Relaxed structures: Fm-3m NaF(100) on P21/c TaON(11-1)

4 cells of NaF(100) on 1 of TaON(11-1), with [01-1] along [101]; the film is strained by +2.3% and −1.8% in the plane and +0.2% along its normal. The learned potential PET-MAD placed the film on the substrate, for up to three pairs of terminations. DFT then relaxed up to 6 Å on each side of the interface, with the rest of the substrate held and the rest of the film rigid, and the same atoms of each slab alone.

The interface (32 F, 24 N, 32 Na, 24 O and 24 Ta atoms), relaxed in r2SCAN+rVV10:
136
Lattice="6.5438 0 0 3.1038 6.3443 0 0 0 50.4" pbc="T T F"
O 4.089 2.143 7.339
N 1.186 1.317 7.636
N 5.754 4.385 7.681
O 5.665 0.135 8.095
Ta 5.869 2.36 8.105
Ta 4.271 5.789 8.348
O 2.901 4.214 8.387
Ta 2.66 2.187 8.684
Ta 7.475 5.063 8.652
N 3.007 0.143 9.118
N 7.354 3.153 9.355
O 4.774 2.341 9.704
O 3.967 6.031 10.279
N 7.826 5.365 10.669
N 2.562 2.02 10.854
Ta 5.969 6.264 11.159
Ta 7.719 3.397 11.4
O 5.7 4.272 11.369
Ta 4.399 2.723 11.626
O 6.407 1.862 11.711
Ta 9.214 6.247 11.899
N 3.019 4.136 12.154
N 4.255 0.787 12.382
O 1.554 0.071 12.713
O 7.421 3.72 13.386
N 4.733 3.007 13.72
N 9.066 6.002 13.95
Ta 2.867 3.895 14.207
O 2.597 1.918 14.438
Ta 4.587 1.079 14.481
Ta 1.284 0.357 14.683
O 6.378 5.863 14.726
Ta 6.108 3.886 14.957
N 6.453 1.779 15.214
N 4.242 4.774 15.444
O 8.098 4.061 15.778
O 4.317 1.366 16.451
N 1.629 0.652 16.785
N 5.963 3.648 17.015
Ta 6.307 1.541 17.272
Ta 4.587 5.069 17.546
O 9.141 5.908 17.503
Ta 7.828 4.348 17.748
O 3.274 3.509 17.791
Ta 3.004 1.532 18.022
N 6.453 5.769 18.279
N 7.683 2.42 18.509
O 4.994 1.707 18.843
O 4.317 5.356 19.516
N 8.161 4.644 19.846
N 2.853 1.287 20.079
Ta 6.307 5.534 20.315
O 6.018 3.568 20.544
Ta 1.469 2.707 20.628
Ta 4.707 2.031 20.834
O 6.709 1.151 20.856
Ta 3.002 5.507 21.058
N 3.319 3.407 21.35
N 4.582 0.072 21.56
O 5.01 5.734 21.916
O 7.678 3.013 22.573
N 5.051 2.294 22.921
N 2.852 5.256 23.074
Ta 4.924 0.327 23.539
Ta 3.173 3.225 23.502
Ta 4.699 5.961 23.829
O 2.974 1.171 23.851
O 6.758 5.233 24.1
Ta 6.487 3.064 24.244
N 6.669 0.985 24.494
N 4.621 4.141 24.598
O 1.822 3.276 24.902
F 6.288 3.001 26.356
Na 1.607 1.397 26.831
Na 8.127 4.518 26.905
Na 4.649 4.552 27.037
F 6.318 6.088 27
Na 4.813 1.307 27.093
F 3.066 6.157 27.184
F 3.231 2.871 27.261
F 1.517 1.378 29.331
F 7.976 4.508 29.3
Na 6.32 6.134 29.287
F 4.855 1.358 29.37
Na 3.139 2.933 29.404
Na 6.421 2.936 29.425
F 4.779 4.501 29.358
Na 3.071 6.09 29.37
Na 1.551 1.344 31.638
Na 4.821 1.345 31.649
Na 4.744 4.526 31.647
Na 8.002 4.531 31.632
F 3.061 6.101 31.647
F 6.331 6.114 31.626
F 3.14 2.942 31.657
F 6.419 2.935 31.665
F 1.549 1.35 33.933
F 4.821 1.35 33.933
Na 3.143 2.937 33.933
Na 6.415 2.937 33.933
F 4.737 4.523 33.933
F 8.009 4.523 33.933
Na 3.059 6.109 33.933
Na 6.331 6.109 33.933
Na 1.549 1.35 36.21
Na 4.821 1.35 36.21
F 3.143 2.937 36.21
F 6.415 2.937 36.21
Na 4.737 4.523 36.21
Na 8.009 4.523 36.21
F 3.059 6.109 36.21
F 6.331 6.109 36.21
F 1.549 1.35 38.487
F 4.821 1.35 38.487
Na 3.143 2.937 38.487
Na 6.415 2.937 38.487
F 4.737 4.523 38.487
F 8.009 4.523 38.487
Na 3.059 6.109 38.487
Na 6.331 6.109 38.487
Na 1.555 1.353 40.779
Na 4.827 1.353 40.779
F 3.15 2.941 40.773
F 6.422 2.941 40.773
Na 4.743 4.526 40.779
Na 8.015 4.526 40.779
F 3.066 6.113 40.773
F 6.338 6.113 40.773
F 1.552 1.349 43.087
F 4.823 1.349 43.087
Na 3.144 2.934 43.051
Na 6.415 2.934 43.051
F 4.739 4.521 43.087
F 8.011 4.521 43.087
Na 3.06 6.106 43.051
Na 6.332 6.106 43.051

The strained slab of Fm-3m NaF(100) alone (32 F and 32 Na atoms), relaxed in r2SCAN+rVV10:
64
Lattice="6.5438 0 0 3.1038 6.3443 0 0 0 30.24" pbc="T T F"
Na 1.55 1.345 7.13
Na 4.82 1.346 7.131
F 3.143 2.932 7.114
F 6.415 2.931 7.113
Na 4.736 4.518 7.131
Na 8.008 4.517 7.13
F 3.059 6.104 7.114
F 6.331 6.103 7.115
F 1.548 1.347 9.412
F 4.819 1.347 9.413
Na 3.142 2.932 9.41
Na 6.413 2.932 9.407
F 4.736 4.518 9.413
F 8.008 4.518 9.413
Na 3.058 6.104 9.409
Na 6.33 6.105 9.411
Na 1.547 1.349 11.7
Na 4.818 1.35 11.701
F 3.141 2.935 11.701
F 6.413 2.935 11.7
Na 4.734 4.521 11.7
Na 8.006 4.521 11.7
F 3.057 6.107 11.7
F 6.328 6.107 11.7
F 1.547 1.351 13.989
F 4.819 1.351 13.989
Na 3.141 2.937 13.989
Na 6.413 2.937 13.989
F 4.735 4.523 13.989
F 8.007 4.523 13.989
Na 3.057 6.109 13.989
Na 6.329 6.109 13.989
Na 1.547 1.351 16.265
Na 4.819 1.351 16.265
F 3.141 2.937 16.265
F 6.413 2.937 16.265
Na 4.735 4.523 16.265
Na 8.007 4.523 16.265
F 3.057 6.109 16.265
F 6.329 6.109 16.265
F 1.547 1.351 18.542
F 4.819 1.351 18.542
Na 3.141 2.937 18.542
Na 6.413 2.937 18.542
F 4.735 4.523 18.542
F 8.007 4.523 18.542
Na 3.057 6.109 18.542
Na 6.329 6.109 18.542
Na 1.553 1.354 20.834
Na 4.825 1.354 20.834
F 3.148 2.941 20.829
F 6.42 2.941 20.829
Na 4.741 4.526 20.834
Na 8.013 4.526 20.834
F 3.064 6.113 20.829
F 6.336 6.113 20.829
F 1.55 1.349 23.142
F 4.821 1.349 23.142
Na 3.142 2.935 23.107
Na 6.414 2.935 23.107
F 4.737 4.521 23.142
F 8.009 4.521 23.142
Na 3.058 6.107 23.107
Na 6.33 6.107 23.107
